Relaxed structures: P42/mnm SnO2(110) on F-43m BeS(110)

3 cells of SnO2(110) on 4 of BeS(110), with [1-10] along [1-10]; the film is strained by +2.4% and +1.2% in the plane and −0.3% along its normal. The learned potential PET-MAD placed the film on the substrate, for up to three pairs of terminations. DFT then relaxed up to 6 Å on each side of the interface, with the rest of the substrate held and the rest of the film rigid, and the same atoms of each slab alone.

The strained slab of P42/mnm SnO2(110) alone (72 O and 36 Sn atoms), relaxed in r2SCAN+rVV10:
108
Lattice="6.8798 0 0 0 9.7294 0 0 0 33.6" pbc="T T F"
O 0.623 2.71 7.12
O 0.622 5.953 7.121
O 0.623 9.197 7.121
Sn 0.624 1.089 8.273
O 2.796 1.089 8.29
O 5.332 1.089 8.291
Sn 0.624 4.332 8.274
O 2.795 4.332 8.29
O 5.332 4.332 8.291
Sn 0.624 7.575 8.273
O 2.795 7.575 8.29
O 5.332 7.575 8.291
Sn 4.064 2.711 8.524
Sn 4.064 5.953 8.525
Sn 4.064 9.196 8.524
O 0.624 2.71 9.711
O 0.624 5.953 9.71
O 0.624 9.196 9.71
O 4.065 2.71 10.515
O 4.064 5.953 10.515
O 4.064 9.196 10.515
Sn 0.625 2.71 11.745
Sn 0.625 5.953 11.745
Sn 0.625 9.196 11.745
O 1.972 1.088 11.792
Sn 4.065 1.088 11.825
O 6.157 1.089 11.792
O 1.973 4.332 11.792
Sn 4.065 4.332 11.825
O 6.157 4.331 11.792
O 1.972 7.575 11.791
Sn 4.065 7.575 11.825
O 6.157 7.574 11.792
O 4.065 2.71 13.072
O 4.065 5.953 13.072
O 4.065 9.196 13.072
O 0.627 2.709 13.833
O 0.627 5.952 13.833
O 0.627 9.195 13.833
Sn 0.629 1.088 15.127
O 2.738 1.082 15.128
O 5.398 1.096 15.125
Sn 4.068 2.71 15.127
Sn 0.629 4.331 15.127
O 2.738 4.325 15.128
O 5.398 4.34 15.125
Sn 4.068 5.954 15.127
Sn 0.629 7.574 15.127
O 2.738 7.568 15.128
O 5.398 7.583 15.125
Sn 4.068 9.197 15.127
O 0.625 2.71 16.421
O 0.625 5.953 16.421
O 0.625 9.196 16.421
O 4.067 2.709 17.182
O 4.067 5.952 17.182
O 4.067 9.195 17.182
O 1.958 1.096 18.474
Sn 4.068 1.088 18.477
O 6.178 1.082 18.477
Sn 0.628 2.71 18.476
O 1.958 4.34 18.474
Sn 4.068 4.331 18.477
O 6.178 4.325 18.477
Sn 0.628 5.954 18.476
O 1.958 7.583 18.474
Sn 4.068 7.574 18.477
O 6.178 7.568 18.477
Sn 0.628 9.197 18.476
O 4.065 2.71 19.77
O 4.065 5.953 19.77
O 4.065 9.196 19.77
O 0.627 2.709 20.531
O 0.627 5.952 20.531
O 0.627 9.195 20.531
Sn 0.625 1.087 21.777
O 2.721 1.089 21.811
O 5.409 1.089 21.808
Sn 0.625 4.33 21.777
O 2.721 4.332 21.811
O 5.409 4.332 21.808
Sn 0.625 7.574 21.777
O 2.721 7.575 21.811
O 5.409 7.576 21.808
Sn 4.065 2.71 21.855
Sn 4.065 5.953 21.855
Sn 4.065 9.196 21.855
O 0.623 2.71 23.085
O 0.623 5.953 23.085
O 0.623 9.196 23.085
O 4.066 2.708 23.898
O 4.066 5.951 23.898
O 4.066 9.194 23.898
Sn 0.626 2.711 25.082
Sn 0.626 5.954 25.082
Sn 0.626 9.197 25.082
O 1.891 1.089 25.323
Sn 4.065 1.089 25.329
O 6.238 1.089 25.328
O 1.891 4.332 25.323
Sn 4.065 4.332 25.329
O 6.238 4.332 25.328
O 1.891 7.575 25.323
Sn 4.065 7.575 25.329
O 6.238 7.575 25.328
O 4.059 2.711 26.483
O 4.059 5.954 26.483
O 4.059 9.197 26.483
